Relaxed structures: amorphous SiO2/HfO2 with an oxide layer of 75% Li and 25% Ti

Each slab has the added oxide between SiO2 below and HfO2 above. Learned potentials melted, quenched and relaxed it. DFT then relaxed only its middle, for up to 12 steps.

A slab (Hf24Li6O103Si24Ti2), relaxed in r2SCAN:
159
Lattice="10.5 0 0 0 10.5 0 0 0 28" pbc="T T F"
O 6.974 1.133 5.279
O 1.548 0.157 5.504
O 4.211 0.313 5.46
O 9.504 0.503 5.469
O 8.792 3.213 5.469
Si 8.408 1.641 5.868
O 10.424 8.464 5.997
Si 5.689 0.572 6.13
O 9.564 5.928 6.117
Si 2.854 0.858 6.176
Si 0.152 10.073 6.163
O 3.076 2.492 6.251
Si 8.686 4.574 6.414
O 7.142 5.053 6.396
O 6.045 9.573 6.624
Si 9.586 7.378 6.894
O 4.683 4.481 7.013
O 8.088 7.968 6.994
O 5.433 1.809 7.167
Si 4.251 2.934 7.312
O 8.391 1.663 7.503
Si 5.97 5.375 7.46
O 5.741 6.997 7.539
Si 6.633 8.383 7.537
O 2.651 0.529 7.786
O 0.504 2.255 7.841
O 0.215 10.229 7.798
O 9.149 4.119 7.908
Si 9.465 2.589 8.305
Si 1.196 0.878 8.42
O 10.138 7.206 8.428
O 3.826 2.789 8.852
O 6.43 4.784 8.896
O 2.077 6.112 9.039
O 6.766 9.087 8.979
Li 7.402 1.132 9.109
Si 1.06 7.241 9.376
Li 3.075 4.776 9.578
O 1.93 8.723 9.621
O 9.101 2.127 9.766
O 1.266 0.707 10.031
Si 4.484 1.805 10.128
O 6.051 1.801 10.104
O 3.792 0.288 10.203
Si 6.379 5.295 10.436
O 6.373 6.899 10.407
Si 6.9 8.417 10.479
Si 2.371 10.018 10.476
O 8.484 8.518 10.728
O 0.336 7.128 10.827
Li 10.043 1.086 10.95
Li 7.787 2.488 11.214
O 5.021 4.757 11.156
O 7.678 4.772 11.253
O 3.907 2.478 11.547
Si 9.666 7.864 11.622
O 6.034 9.121 11.646
O 2.296 9.873 12.108
O 9.221 1.752 12.343
Si 4.71 3.685 12.389
O 10.293 9.152 12.375
O 9.051 6.732 12.558
Si 8.222 5.365 12.704
Li 3.917 0.78 12.81
O 6.017 3.095 13.095
Si 1.158 9.362 13.217
O 9.217 4.256 13.272
Si 6.133 9.471 13.25
O 5.881 0.537 13.355
Si 9.616 2.696 13.51
O 3.695 4.336 13.473
O 6.953 5.804 13.601
O 1.607 7.953 13.892
O 7.445 8.762 13.876
O 0.537 2.614 14.267
O 5.004 8.712 14.265
O 0.932 10.411 14.387
O 3.459 0.785 14.673
O 8.442 2.313 14.712
Hf 6.286 1.937 14.829
Hf 6.587 7.254 14.891
O 10.067 6.139 15.18
Hf 1.7 1.411 15.435
Hf 3.739 4.549 15.45
Ti 0.974 7.245 15.451
O 5.112 3.204 15.693
O 5.075 6.113 15.752
Hf 4.258 9.911 15.957
O 5.902 0.348 16.088
O 2.24 6.034 16.131
Si 8.837 2.591 16.273
O 7.702 6.201 16.304
O 2.47 3.149 16.38
Si 9.229 5.667 16.486
O 0.136 8.406 16.525
O 9.343 4.059 16.613
O 10.05 1.585 16.699
O 7.337 2.346 16.831
O 6.2 8.163 16.884
O 2.668 0.447 17.089
O 3.088 8.351 17.071
Hf 5.899 6.132 17.639
O 4.144 4.856 17.729
O 9.869 6.215 17.852
Hf 2.778 6.396 18.07
O 6.91 4.582 18.326
O 8.563 9.952 18.274
Hf 2.832 3.213 18.388
Hf 9.919 8.229 18.385
Hf 6.656 9.194 18.512
O 4.761 9.934 18.527
Hf 9.968 0.972 18.6
Ti 6.57 2.9 18.556
Hf 2.74 9.557 18.592
O 1.725 4.813 18.674
O 0.693 9.949 18.7
O 4.779 2.417 18.94
O 1.196 2.082 19.025
O 4.667 7.087 18.964
O 1.377 7.564 19.035
O 7.931 7.569 18.983
O 8.226 2.068 19.097
Li 10.365 4.794 19.096
O 2.952 8.707 20.647
O 6.46 8.707 20.649
O 9.954 8.708 20.648
O 2.948 3.46 20.652
O 6.459 3.458 20.654
O 9.956 3.459 20.655
O 2.95 0.931 20.846
O 6.456 0.93 20.844
O 9.953 0.931 20.849
O 2.954 6.179 20.847
O 6.452 6.178 20.843
O 9.951 6.179 20.847
Hf 1.202 2.046 21.138
Hf 4.703 2.044 21.131
Hf 8.204 2.048 21.136
Hf 1.202 7.294 21.129
Hf 4.704 7.294 21.132
Hf 8.203 7.296 21.13
Hf 2.951 4.708 22.238
Hf 6.452 4.71 22.238
Hf 9.952 4.709 22.241
Hf 2.951 9.955 22.233
Hf 6.455 9.959 22.234
Hf 9.952 9.956 22.235
O 1.204 3.412 22.614
O 4.699 3.413 22.602
O 8.207 3.413 22.613
O 1.205 8.659 22.604
O 4.704 8.662 22.602
O 8.206 8.662 22.605
O 1.202 0.602 22.664
O 4.703 0.603 22.656
O 8.202 0.605 22.663
O 1.201 5.855 22.662
O 4.704 5.856 22.664
O 8.199 5.857 22.661

A slab (Hf24Li6O103Si24Ti2), relaxed in r2SCAN:
159
Lattice="10.5 0 0 0 10.5 0 0 0 28" pbc="T T F"
O 3.003 5.303 5.268
O 2.218 7.992 5.301
O 0.328 6.162 5.501
O 0.389 10.054 5.538
O 3.007 0.001 5.83
O 3.948 2.685 5.821
Si 1.937 6.441 5.806
O 8.006 0.011 5.959
O 5.602 4.932 6.048
O 9.13 8.247 6.027
Si 4.059 4.326 6.114
Si 1.809 9.397 6.063
O 8.254 5.712 6.265
Si 9.46 9.825 6.322
Si 9.542 6.713 6.379
Si 3.913 1.186 6.54
O 5.473 0.71 6.696
Si 6.841 5.403 7.045
Si 6.946 0.243 7.202
O 2.064 6.485 7.431
O 3.537 4.511 7.594
O 1.465 8.93 7.626
O 9.767 10.467 7.812
O 6.519 6.773 7.868
O 10.076 6.903 7.905
O 3.166 1.264 7.986
O 7.048 4.171 8.1
O 6.835 9.361 8.072
O 7.665 1.368 8.153
Si 1.074 7.456 8.266
Si 9.141 1.09 8.828
Si 6.793 7.977 8.927
O 10.055 2.446 9.064
Si 3.977 4.308 9.224
Si 3.337 1.513 9.54
O 4.382 2.755 9.565
Si 6.773 4.365 9.696
O 5.322 5.106 9.657
O 1.179 7.282 9.866
O 8.037 7.753 9.89
O 5.483 8.436 9.872
O 1.965 2.218 9.982
O 9.185 0.284 10.232
Si 0.552 2.959 10.2
O 0.405 4.603 10.23
O 3.754 0.118 10.284
O 2.95 4.767 10.396
O 7.831 5.296 10.447
O 6.821 3.018 10.535
O 6.186 0.529 10.662
Si 5.135 9.792 10.761
Si 0.571 6.089 10.861
Si 8.149 6.717 11.145
O 9.725 6.659 11.531
Si 6.629 1.812 11.556
O 0.157 2.353 11.623
Si 8.856 0.153 11.808
Li 1.939 8.259 11.782
O 1.688 6.213 12.042
Si 2.859 5.013 12.058
O 7.884 9.395 12.064
O 8.062 1.497 12.224
O 5.053 9.214 12.262
O 7.178 6.977 12.405
Li 5.076 7.071 12.362
O 4.179 5.493 12.731
O 5.657 2.106 12.829
O 2.021 3.788 12.817
O 10.081 10.417 12.8
O 2.05 9.643 12.927
Si 0.694 2.851 13.06
Ti 6.871 8.794 13.463
Li 3.769 9.839 13.46
O 9.809 3.489 13.603
Si 0.92 10.43 13.696
O 1.253 1.57 13.946
Li 6.649 5.905 13.954
O 5.595 7.59 14.247
O 6.529 0.107 14.411
Si 6.03 1.698 14.389
O 8.115 8.735 14.812
O 7.348 2.493 14.946
O 8.032 5.163 15.143
O 4.628 1.77 15.233
Ti 8.921 3.596 15.19
O 0.562 9.802 15.181
Li 2.773 2.387 15.27
O 3.785 9.507 15.261
Li 9.737 8.022 15.419
O 0.237 3.95 15.782
Hf 4.626 7.839 15.946
Hf 7.642 10.148 16.248
O 5.725 6.187 16.587
O 6.047 9.062 16.682
Hf 4.387 0.189 16.758
O 9.504 1.185 16.825
O 2.826 6.513 16.798
O 9.848 6.488 16.817
O 2.394 1.06 16.891
O 2.775 3.867 16.905
O 6.282 1.016 17.07
Hf 0.996 5.073 17.103
Hf 7.607 5.477 17.131
Hf 0.601 10.455 17.082
O 8.743 3.809 17.332
O 9.071 9.18 17.362
Hf 4.365 4.991 17.598
O 6.244 4.058 17.689
O 3.768 8.96 17.758
O 0.958 8.838 18.213
Hf 2.516 2.446 18.491
Hf 9.568 2.386 18.482
O 0.789 3.643 18.534
Hf 9.703 7.612 18.476
Hf 5.978 2.292 18.6
Hf 2.613 7.654 18.561
O 4.272 1.062 18.81
O 8.041 6.437 18.849
O 0.746 1.112 18.927
O 4.208 3.511 18.949
O 0.879 6.36 18.936
O 4.122 6.295 19.034
O 7.829 1.525 19.081
O 2.562 7.583 20.643
O 6.065 7.587 20.642
O 9.568 7.584 20.641
O 2.561 2.336 20.66
O 6.058 2.336 20.656
O 9.559 2.338 20.657
O 2.565 5.054 20.843
O 6.063 5.057 20.835
O 9.563 5.056 20.841
O 2.563 10.309 20.847
O 9.564 10.31 20.845
O 6.062 10.31 20.851
Hf 0.813 0.925 21.139
Hf 4.312 0.925 21.143
Hf 7.814 0.925 21.14
Hf 0.815 6.171 21.123
Hf 4.313 6.173 21.122
Hf 7.814 6.174 21.121
Hf 2.564 3.589 22.241
Hf 6.062 3.592 22.236
Hf 9.561 3.59 22.239
Hf 2.563 8.832 22.231
Hf 6.064 8.834 22.233
Hf 9.565 8.833 22.229
O 0.809 2.291 22.614
O 4.314 2.294 22.617
O 7.811 2.296 22.612
O 0.813 7.535 22.599
O 4.317 7.54 22.594
O 7.816 7.541 22.594
O 0.813 4.734 22.657
O 4.314 4.738 22.657
O 7.81 4.74 22.655
O 0.813 9.977 22.661
O 4.31 9.981 22.666
O 7.816 9.982 22.661

A slab (Hf24Li6O103Si24Ti2), relaxed in r2SCAN:
159
Lattice="10.5 0 0 0 10.5 0 0 0 28" pbc="T T F"
O 2.867 2.865 5.533
O 5.545 3.432 5.5
O 0.218 3.483 5.495
O 0.972 0.906 5.632
O 7.656 1.917 5.569
O 0.403 8.743 5.689
O 8.999 10.304 5.688
O 10.279 6.094 5.806
O 8.203 4.44 5.904
Si 1.363 2.436 6.022
Si 7.058 3.302 6.117
O 2.228 7.192 6.218
Si 0.024 10.211 6.21
Si 9.795 4.607 6.256
Si 7.805 0.562 6.433
Si 4.264 2.882 6.38
Si 0.621 7.326 6.429
O 6.435 10.212 6.429
O 4.045 9.175 6.679
O 4.459 1.349 6.908
Si 3.308 7.849 7.227
Si 5.028 10.358 7.212
O 4.31 6.599 7.517
O 1.403 2.57 7.644
O 4.238 3.925 7.637
O 6.815 3.069 7.688
O 0.079 10.281 7.847
O 10.083 4.404 7.867
O 8.265 0.832 7.979
O 2.075 5.135 8.049
O 0.199 7.421 8.013
Si 3.682 5.298 8.271
Si 1.043 3.939 8.443
O 2.537 8.238 8.616
O 5.268 10.115 8.791
Si 9.358 0.05 8.9
Si 6.527 3.114 9.316
Si 1.118 7.884 9.294
O 8.659 9.222 9.413
O 5.227 2.43 9.816
O 6.647 4.722 9.806
O 3.934 5.458 9.853
O 10.125 1.001 9.957
O 0.783 3.541 9.995
O 7.891 2.481 10.065
O 1.674 6.67 10.275
O 7.894 6.961 10.348
Si 5.138 9.401 10.259
O 4.303 7.992 10.356
O 0.621 8.953 10.401
Si 3.325 6.721 10.641
Li 3.798 1.786 10.679
Si 8.053 8.514 10.72
Si 0.55 2.041 10.789
Si 7.491 5.526 10.909
O 6.59 9.141 10.925
Li 0.272 5.105 11.121
O 8.88 4.67 11.157
O 1.978 1.674 11.305
Si 8.444 3.095 11.433
O 4.455 10.379 11.396
O 9.879 2.477 11.948
O 9.063 8.699 11.962
Si 0.168 9.091 12.023
O 3.208 6.417 12.214
O 6.891 5.618 12.433
O 7.214 3.103 12.497
O 1.023 7.925 12.783
O 0.373 10.457 12.778
Li 2.048 0.901 13.012
O 0.816 5.337 12.966
Si 4.714 9.981 12.977
Si 1.845 6.594 13.115
O 4.716 8.395 13.2
Si 6.487 4.287 13.412
O 6.081 0.067 13.708
Li 9.882 1.312 13.651
O 4.968 4.779 13.686
O 3.662 0.311 13.924
Hf 4.962 6.731 14.257
Ti 0.486 4.113 14.399
O 1.828 2.951 14.487
O 2.573 6.588 14.548
O 9.526 3.193 14.697
O 6.907 3.745 14.882
O 6.79 6.82 14.97
Ti 5.207 0.482 15.264
O 0.946 4.88 16.055
O 4.609 9.537 16.136
O 4.438 7.073 16.2
Hf 8.033 2.966 16.297
O 1.369 1.126 16.414
O 3.929 1.554 16.425
Hf 2.356 2.972 16.435
O 9.475 8.173 16.411
O 6.484 1.15 16.477
O 9.118 1.292 16.48
O 3.554 4.63 16.532
Hf 2.475 6.448 16.582
Hf 7.895 6.97 16.615
O 1.856 8.402 16.602
O 8.68 4.931 16.692
Li 8.213 10.052 16.885
Hf 2.639 10.186 16.91
O 6.935 8.663 17.321
O 6.359 3.379 17.787
Hf 5.152 8.205 17.805
O 6.37 6.223 17.897
Hf 10.417 1.248 17.976
Hf 5.243 1.644 18.048
O 1.057 3.135 17.961
Hf 10.329 4.848 17.958
Hf 4.904 4.886 18.001
Hf 0.105 8.358 18.022
O 1.087 6.463 18.086
Li 7.597 4.787 18.445
O 1.274 10.104 18.383
O 4.115 10.125 18.447
O 3.87 3.039 18.511
O 9.047 3.108 18.453
O 3.764 6.581 18.484
O 9.085 6.585 18.527
O 9.25 10.045 18.506
O 5.075 1.325 20.125
O 10.326 1.326 20.127
O 5.078 4.827 20.128
O 10.328 4.827 20.128
O 5.077 8.326 20.128
O 10.327 8.326 20.127
O 2.549 1.324 20.322
O 7.799 1.324 20.321
O 2.548 4.822 20.323
O 7.8 4.823 20.323
O 2.549 8.322 20.323
O 7.799 8.323 20.323
Hf 3.662 3.073 20.61
Hf 8.914 3.072 20.611
Hf 3.664 6.573 20.612
Hf 8.913 6.574 20.611
Hf 3.662 10.073 20.61
Hf 8.913 10.073 20.61
Hf 1.077 1.322 21.711
Hf 6.326 1.322 21.711
Hf 1.077 4.821 21.713
Hf 6.327 4.821 21.712
Hf 1.077 8.32 21.712
Hf 6.327 8.321 21.711
O 2.223 3.072 22.136
O 5.031 3.075 22.083
O 7.473 3.071 22.135
O 10.281 3.075 22.085
O 2.222 6.569 22.135
O 5.03 6.576 22.086
O 7.472 6.571 22.135
O 10.28 6.577 22.087
O 2.222 10.071 22.133
O 5.03 10.077 22.084
O 7.472 10.071 22.134
O 10.281 10.075 22.084

A slab (Hf24Li6O103Si24Ti2), relaxed in r2SCAN:
159
Lattice="10.5 0 0 0 10.5 0 0 0 28" pbc="T T F"
O 1.528 5.65 5.385
O 10.086 7.745 5.484
O 4.692 8.739 5.526
O 2.846 0.21 5.633
O 2.357 2.89 5.586
O 7.409 8.107 5.573
O 0.362 1.265 5.66
O 3.949 4.829 6.01
O 2.122 8.178 6.005
Si 1.901 1.433 6.148
Si 2.369 4.428 6.14
Si 0.961 7.053 6.066
O 8.904 10.155 6.054
Si 8.849 8.543 6.205
Si 3.306 9.261 6.232
O 8.444 2.309 6.285
O 6.804 4.389 6.298
Si 5.981 8.136 6.336
Si 9.491 1.085 6.505
Si 5.364 5.053 6.779
O 5.612 6.641 6.819
Si 8.04 3.655 7.109
O 9.398 4.539 7.361
O 1.598 4.3 7.595
O 0.579 6.617 7.583
O 6.166 9.104 7.644
O 1.927 1.31 7.781
O 8.875 8.168 7.779
O 3.611 9.394 7.832
O 9.86 1.13 8.093
Si 0.256 5.11 8.099
O 5.057 4.369 8.21
O 7.438 3.297 8.586
Si 4.966 9.235 8.723
Si 0.757 1.27 8.897
Si 6.186 3.992 9.321
Si 8.769 8.395 9.372
O 10.315 5.113 9.619
O 5.182 0.061 9.661
O 0.794 2.613 9.833
O 4.531 8.073 9.821
O 8.486 9.929 9.757
O 0.981 0.055 10.008
O 10.155 7.817 9.993
O 6.966 5.158 10.081
O 7.566 7.547 10.057
Li 1.637 8.239 10.275
O 5.466 3.045 10.352
Li 9.594 3.606 10.711
Si 0.053 6.348 10.707
Si 7.624 6.265 11.039
O 1.547 6.501 11.036
O 2.993 3.523 11.161
Si 5.442 0.323 11.275
Si 1.475 3.025 11.335
Si 8.334 10.446 11.31
O 6.979 0.79 11.46
Si 4.254 8.171 11.456
Si 0.614 0.433 11.596
O 9.577 0.989 11.556
Si 4.474 3.068 11.626
O 9.165 6.021 11.566
O 2.746 8.667 11.842
O 4.528 1.475 11.985
O 5.225 9.37 11.973
O 1.608 1.577 12.097
O 0.372 3.859 12.09
O 4.403 6.737 12.149
O 8.466 9.184 12.261
O 6.834 6.135 12.4
O 0.686 9.729 12.649
O 5 4.173 12.69
Si 5.373 5.742 13.004
Si 1.847 8.658 13.276
Li 9.295 5.482 13.628
O 0.707 7.531 13.618
Ti 9.517 8.569 13.701
Li 0.099 3.266 13.939
O 8.562 7.114 14.267
O 5.465 6.119 14.532
O 2.716 8.973 14.547
O 9.566 4.303 14.938
Li 4.322 7.991 14.977
O 9.48 9.647 14.993
O 6.089 8.665 15.126
Ti 7.039 7.157 15.305
Li 0.807 6.783 15.428
O 7.178 5.772 16.623
O 0.877 2.945 16.732
O 0.695 8.151 16.725
O 4.222 0.161 16.834
O 4.198 2.967 16.813
O 0.888 5.49 16.804
O 7.856 8.133 16.768
O 4.132 8.175 16.819
O 0.751 0.167 16.88
O 7.68 0.188 16.938
O 7.658 3.182 16.878
Hf 9.629 4.077 16.871
O 4.14 5.44 16.957
Hf 2.453 9.387 17.101
Hf 5.927 9.463 17.107
Hf 9.504 9.476 17.143
Hf 2.509 4.125 17.319
Hf 5.876 4.151 17.252
Hf 0.743 1.546 18.349
Hf 7.724 1.635 18.347
Hf 4.222 1.517 18.356
O 9.527 2.65 18.442
Hf 0.682 6.829 18.356
Hf 7.726 6.813 18.384
Hf 4.182 6.851 18.377
O 5.981 7.964 18.512
O 9.375 5.426 18.572
O 2.406 7.964 18.592
O 9.472 7.985 18.624
O 2.481 2.687 18.711
O 5.933 2.696 18.66
O 2.494 0.137 18.783
O 5.914 0.185 18.825
O 9.488 0.184 18.818
O 2.424 5.429 18.877
O 5.986 5.414 18.855
O 0.701 1.317 20.489
O 4.202 1.315 20.491
O 7.704 1.318 20.491
O 0.704 6.565 20.489
O 4.203 6.565 20.486
O 7.702 6.567 20.488
O 0.707 4.039 20.685
O 4.205 4.039 20.686
O 7.705 4.04 20.684
O 0.709 9.29 20.687
O 4.205 9.289 20.687
O 7.705 9.291 20.685
Hf 2.456 5.154 20.973
Hf 5.955 5.154 20.972
Hf 9.456 5.154 20.971
Hf 2.458 10.404 20.976
Hf 5.955 10.404 20.976
Hf 9.457 10.404 20.974
Hf 0.706 2.567 22.074
Hf 4.205 2.568 22.076
Hf 7.706 2.568 22.074
Hf 0.706 7.817 22.073
Hf 4.205 7.816 22.073
Hf 7.704 7.818 22.073
O 2.453 1.276 22.446
O 5.955 1.275 22.446
O 9.456 1.272 22.446
O 2.457 6.525 22.443
O 5.953 6.524 22.443
O 9.454 6.522 22.443
O 2.456 3.717 22.503
O 5.956 3.716 22.5
O 9.456 3.713 22.497
O 2.456 8.966 22.505
O 5.955 8.965 22.501
O 9.456 8.962 22.497

A slab (Hf24Li6O103Si24Ti2), relaxed in r2SCAN:
159
Lattice="10.5 0 0 0 10.5 0 0 0 28" pbc="T T F"
O 2.196 9.582 5.332
O 3.457 1.497 5.471
O 4.907 9.695 5.49
O 2.229 6.995 5.617
O 3.56 4.339 5.714
O 10.252 8.343 5.847
Si 3.481 10.419 5.902
Si 1.383 8.343 6.05
O 7.583 8.795 6.102
Si 3.714 2.834 6.401
Si 2.72 5.62 6.38
O 10.402 2.577 6.612
Si 6.082 9.27 6.567
O 9.355 0.16 6.687
O 1.267 4.969 6.701
Si 9.071 9.065 6.758
O 5.261 2.635 6.921
O 6.335 0.138 7.382
Si 0.986 3.529 7.375
O 5.471 8.047 7.43
Si 9.438 1.567 7.468
O 2.467 2.821 7.498
O 3.37 10.364 7.542
O 7.912 2.169 7.62
O 3.667 6.087 7.627
Si 6.341 1.71 7.737
O 1.453 8.596 7.657
O 9.073 8.654 8.346
Si 4.519 7.212 8.439
Si 2.511 9.425 8.56
O 0.241 3.894 8.749
O 10.253 1.353 8.861
O 9.43 6.233 9.087
O 3.45 8.221 9.15
O 6.136 1.73 9.331
O 5.291 6.474 9.624
Si 9.045 7.691 9.629
O 1.693 10.224 9.695
Si 10.266 5.022 9.824
Si 0.537 0.789 10.129
O 3.755 1.886 10.144
O 7.513 7.696 10.14
Si 5.204 1.319 10.55
O 1.11 5.465 10.612
Si 6.301 6.885 10.801
O 1.243 2.009 10.918
O 9.991 7.993 10.921
O 5.13 10.209 10.877
O 9.175 4.536 10.95
O 9.927 0.194 11.128
Si 2.77 2.217 11.396
O 6.645 5.434 11.477
O 2.972 3.808 11.675
O 5.803 2.111 11.863
O 5.683 7.873 11.942
Si 1.972 5.117 11.962
Si 8.159 5.126 12.094
Li 4.86 4.18 12.344
O 3.028 6.308 12.251
Si 5.047 9.338 12.26
Si 9.75 7.758 12.537
O 3.274 1.24 12.556
O 8.496 6.682 12.587
Si 9.409 0.279 12.653
O 7.98 1.016 12.725
O 0.946 4.615 13.121
O 9.279 9.232 13.148
Si 6.492 1.389 13.176
O 3.778 8.988 13.197
Li 9.761 3.198 13.316
O 8.116 4.106 13.281
O 5.751 10.396 13.356
O 10.347 1.289 13.498
O 0.385 7.226 13.504
Ti 3.89 6.845 13.861
O 4.177 4.813 14.053
Hf 3.676 0.406 14.382
O 6.123 2.208 14.481
Li 7.513 7.047 14.499
Li 1.126 8.719 14.504
O 1.831 -0.001 14.698
O 2.777 2.418 14.734
Li 7.104 3.896 14.763
O 5.486 7.153 14.803
Ti 0.988 1.684 14.938
O 2.54 7.2 14.919
Hf 0.393 5.391 14.971
Si 3.403 3.902 15.161
O 10.302 3.34 15.316
O 9.07 6.267 15.353
O 2.163 4.69 15.755
O 4.455 0.803 16.181
O 4.473 3.592 16.362
O 7.644 0.917 16.532
O 0.339 1.103 16.474
O 7.548 3.492 16.535
O 7.5 8.437 16.631
O 0.526 8.828 16.58
O 3.913 8.845 16.558
Hf 5.93 2.079 16.788
O 0.666 6.262 16.904
Hf 5.573 7.567 16.857
Hf 9.185 2.246 16.957
Hf 9.399 7.447 16.989
Hf 2.243 7.575 16.96
O 6.124 5.812 17.492
O 3.723 6.443 17.625
Hf 7.582 10.021 18.116
Hf 4.008 10.226 18.108
O 2.33 0.706 18.19
Hf 4.043 4.559 18.184
Hf 7.603 4.719 18.219
Hf 0.598 10.227 18.158
O 5.826 0.746 18.319
O 8.88 6.153 18.298
O 9.299 0.77 18.389
Li 0.657 4.686 18.412
O 9.3 3.454 18.518
O 5.796 3.411 18.589
O 2.389 3.72 18.621
O 2.241 8.701 18.628
O 5.767 8.72 18.563
O 9.302 8.801 18.597
O 0.559 4.678 20.279
O 4.059 4.676 20.28
O 7.561 4.678 20.279
O 0.559 9.926 20.261
O 4.056 9.925 20.261
O 7.558 9.925 20.263
O 0.561 2.154 20.47
O 4.064 2.152 20.469
O 7.563 2.154 20.471
O 0.56 7.399 20.462
O 4.061 7.4 20.464
O 7.56 7.399 20.463
Hf 2.31 8.517 20.746
Hf 5.811 8.516 20.745
Hf 9.311 8.515 20.746
Hf 2.312 3.268 20.765
Hf 5.812 3.268 20.766
Hf 9.311 3.27 20.765
Hf 0.561 0.679 21.849
Hf 4.062 0.678 21.849
Hf 7.562 0.679 21.85
Hf 0.56 5.936 21.858
Hf 4.06 5.937 21.859
Hf 7.56 5.936 21.86
O 2.308 4.644 22.234
O 5.81 4.644 22.234
O 9.309 4.644 22.235
O 2.312 9.891 22.214
O 5.809 9.891 22.212
O 9.313 9.889 22.213
O 2.312 1.829 22.285
O 5.813 1.829 22.288
O 9.312 1.828 22.287
O 2.309 7.085 22.279
O 5.81 7.086 22.281
O 9.31 7.085 22.281

A slab (Hf24Li6O103Si24Ti2), relaxed in r2SCAN:
159
Lattice="10.5 0 0 0 10.5 0 0 0 28" pbc="T T F"
O 2.8 1.732 5.248
O 3.78 4.45 5.342
O 2.109 9.531 5.481
O 5.702 6.305 5.596
O 2.849 6.98 5.673
Si 3.501 2.99 6.031
Si 4.111 5.93 5.992
O 8.087 7.658 6.067
Si 2.239 0.499 6.179
Si 1.842 8.138 6.322
O 0.204 7.961 6.379
O 4.866 2.257 6.521
O 8.111 5.045 6.469
Si 7.133 6.383 6.469
O 0.777 1.049 6.606
O 9.102 10.183 6.584
Si 9.228 8.556 6.836
O 8.94 2.442 6.894
Si 9.775 1.052 7.193
O 2.535 3.349 7.295
O 3.264 0.193 7.46
Si 8.142 3.76 7.494
O 4.159 5.885 7.616
O 6.579 3.515 7.772
O 2.259 8.384 7.891
Si 5.511 2.351 7.995
O 6.653 6.576 8.011
O 4.837 8.443 8.025
O 8.918 8.432 8.427
Si 3.508 9.333 8.354
Si 5.133 6.892 8.459
O 6.283 1.079 8.641
O 9.939 0.973 8.813
Si 2.794 3.078 8.864
O 8.663 4.085 9.005
O 4.367 2.756 9.064
O 1.821 1.97 9.465
O 2.585 4.562 9.471
Si 0.383 1.477 10.036
O 5.059 6.804 10.05
Si 8.422 8.492 9.982
O 3.624 9.583 9.982
Si 6.759 0.795 10.171
O 7.664 9.946 10.237
O 6.443 4.682 10.273
Si 7.792 3.786 10.356
O 1.16 6.601 10.385
O 7.49 7.276 10.525
O 7.436 2.201 10.632
Si 2.251 5.429 10.782
O 0.701 0.123 10.856
Si 6.324 6.187 10.883
O 9.722 8.36 10.933
O 10.213 2.572 10.99
O 5.462 0.569 11.18
Si 4.222 10.037 11.438
O 8.561 4.49 11.566
Si 0.35 7.39 11.561
O 1.566 4.261 11.726
O 3.364 6.021 11.72
Ti 10.282 4.156 12.064
O 2.945 0.235 12.223
Si 1.382 10.172 12.224
O 1.393 8.519 12.309
O 6.17 6.012 12.482
O 10.346 6.243 12.571
O 4.735 9.005 12.625
Li 3.339 7.493 12.705
Li 3.155 4.671 12.922
O 0.595 0.347 13.473
Li 4.519 1.994 13.477
O 4.787 3.812 13.508
O 10.064 3.373 13.683
Si 5.798 5.035 13.74
O 2.027 5.383 14.224
Ti 10.272 1.74 14.356
O 7.209 4.331 14.381
Li 0.232 6.13 14.388
Hf 5.566 9.366 14.519
Li 6.997 2.357 14.755
O 7.44 8.717 14.802
O 5.253 0.812 14.871
O 5.283 6.088 14.859
O 8.684 1.351 15.106
O 8.598 6.374 15.399
O 1.136 2.336 15.467
Hf 2.051 4.29 15.687
Si 7.933 4.915 15.727
O 4.602 8.388 15.851
Si 8.176 7.857 15.964
O 8.909 3.917 16.511
O 0.588 5.143 16.614
O 6.734 2.457 16.744
O 3.399 2.744 16.7
O 9.452 8.475 16.733
O 6.687 5.137 16.802
Hf 5.121 6.542 16.807
O 3.283 0.118 16.926
O 3.345 5.441 16.892
O 6.694 10.453 16.944
O 10.37 0.506 17.049
Hf 5.029 1.353 17.04
Hf 8.36 1.204 17.129
Hf 1.72 1.378 17.178
O 7.045 7.656 17.16
Li 1.65 6.431 17.534
O 1.57 8.203 17.984
O 1.401 2.89 18.344
Hf 10.224 4.235 18.281
Hf 10.409 9.362 18.272
Hf 6.929 3.849 18.389
O 4.822 7.968 18.416
Hf 3.24 9.204 18.387
Hf 6.543 9.16 18.448
Hf 3.426 4.061 18.455
O 8.633 2.568 18.595
O 5.072 2.748 18.594
O 5.013 0.039 18.832
O 5.09 5.29 18.807
O 8.483 10.187 18.77
O 1.582 0.081 18.885
O 8.548 5.234 18.896
O 1.556 5.285 18.966
O 3.291 4.098 20.505
O 6.791 4.097 20.507
O 10.291 4.099 20.509
O 3.292 9.347 20.506
O 6.791 9.347 20.507
O 10.29 9.349 20.505
O 3.291 1.374 20.701
O 6.792 1.375 20.703
O 10.291 1.375 20.703
O 3.291 6.625 20.703
O 6.793 6.624 20.703
O 10.292 6.626 20.699
Hf 1.54 0.262 20.988
Hf 5.041 0.262 20.99
Hf 8.54 0.263 20.99
Hf 1.541 5.513 20.991
Hf 5.041 5.512 20.991
Hf 8.542 5.512 20.99
Hf 3.292 2.848 22.089
Hf 6.791 2.849 22.091
Hf 10.292 2.848 22.091
Hf 3.292 8.098 22.09
Hf 6.793 8.097 22.09
Hf 10.292 8.097 22.089
O 1.54 1.702 22.513
O 5.041 1.702 22.515
O 8.542 1.704 22.515
O 1.544 4.143 22.463
O 5.037 4.143 22.464
O 8.538 4.144 22.465
O 1.54 6.952 22.515
O 5.042 6.952 22.515
O 8.544 6.951 22.515
O 1.54 9.393 22.461
O 5.041 9.392 22.463
O 8.54 9.392 22.463
